Relaxed surfaces of Ni3PtSi4 (P21/m)

Miller indices refer to the conventional cell with roughly a = 5.3 Å, b = 3.4 Å, c = 11.5 Å, beta = 90.4°. A slab's termination, or an adsorbate's site, needn't be the most stable one. Unless it was free, the lattice is the bulk crystal's, which may come from another functional.

A (011) slab (24 Ni, 8 Pt and 32 Si atoms), relaxed in r2SCAN:
64
Lattice="5.2174 0 0 -0.056 11.9035 0 0 0 27.535" pbc="T T F"
Si 3.503 4.289 7.352
Ni 0.052 5.566 7.908
Si 4.2 0.695 7.987
Ni 2.659 6.267 8.112
Ni 2.6 2.299 8.422
Pt 5.159 2.861 8.415
Si 0.86 7.637 8.398
Si 3.37 9.067 8.739
Si 1.655 4.432 9.009
Pt 5.158 10.718 9.096
Ni 2.597 11.42 9.246
Si 1.042 1.045 9.585
Si 4.246 6.279 9.731
Si 3.501 3.107 10.336
Ni 2.513 7.626 10.277
Ni 5.139 8.305 10.35
Si 1.699 9.761 10.593
Ni 0.004 4.536 10.891
Ni 2.603 5.147 11.063
Si 4.07 11.596 11.069
Ni 2.564 1.278 11.533
Si 0.887 6.592 11.564
Pt 5.187 1.873 11.678
Si 3.47 8.398 12.124
Si 1.676 3.445 12.232
Pt -0.006 9.953 12.468
Ni 2.601 10.592 12.651
Si 4.245 5.296 12.841
Si 1.042 0.205 13.047
Ni 2.533 6.725 13.347
Ni 5.16 7.364 13.537
Si 3.476 2.079 13.56
Ni 0.002 3.556 13.998
Si 1.685 8.84 13.975
Ni 2.628 4.194 14.188
Si 4.119 10.715 14.488
Si 0.916 5.623 14.694
Ni 2.56 0.327 14.884
Pt 5.167 0.966 15.067
Si 3.485 7.475 15.303
Si 1.691 2.522 15.411
Pt -0.025 9.046 15.857
Si 4.275 4.327 15.971
Ni 2.598 9.641 16.002
Ni 2.558 5.772 16.472
Si 1.035 11.227 16.466
Ni 5.157 6.384 16.644
Si 3.462 1.158 16.942
Ni 0.023 2.614 17.185
Si 1.66 7.812 17.199
Ni 2.648 3.293 17.258
Si 0.915 4.64 17.804
Si 4.119 9.874 17.95
Ni 2.509 11.403 18.289
Pt 0.003 0.201 18.439
Si 3.506 6.488 18.526
Si 1.791 1.852 18.796
Si 4.301 3.283 19.137
Pt 0.002 8.059 19.12
Ni 2.561 8.621 19.113
Ni 2.502 4.653 19.423
Si 0.961 10.225 19.548
Ni 5.109 5.354 19.627
Si 1.659 6.63 20.183
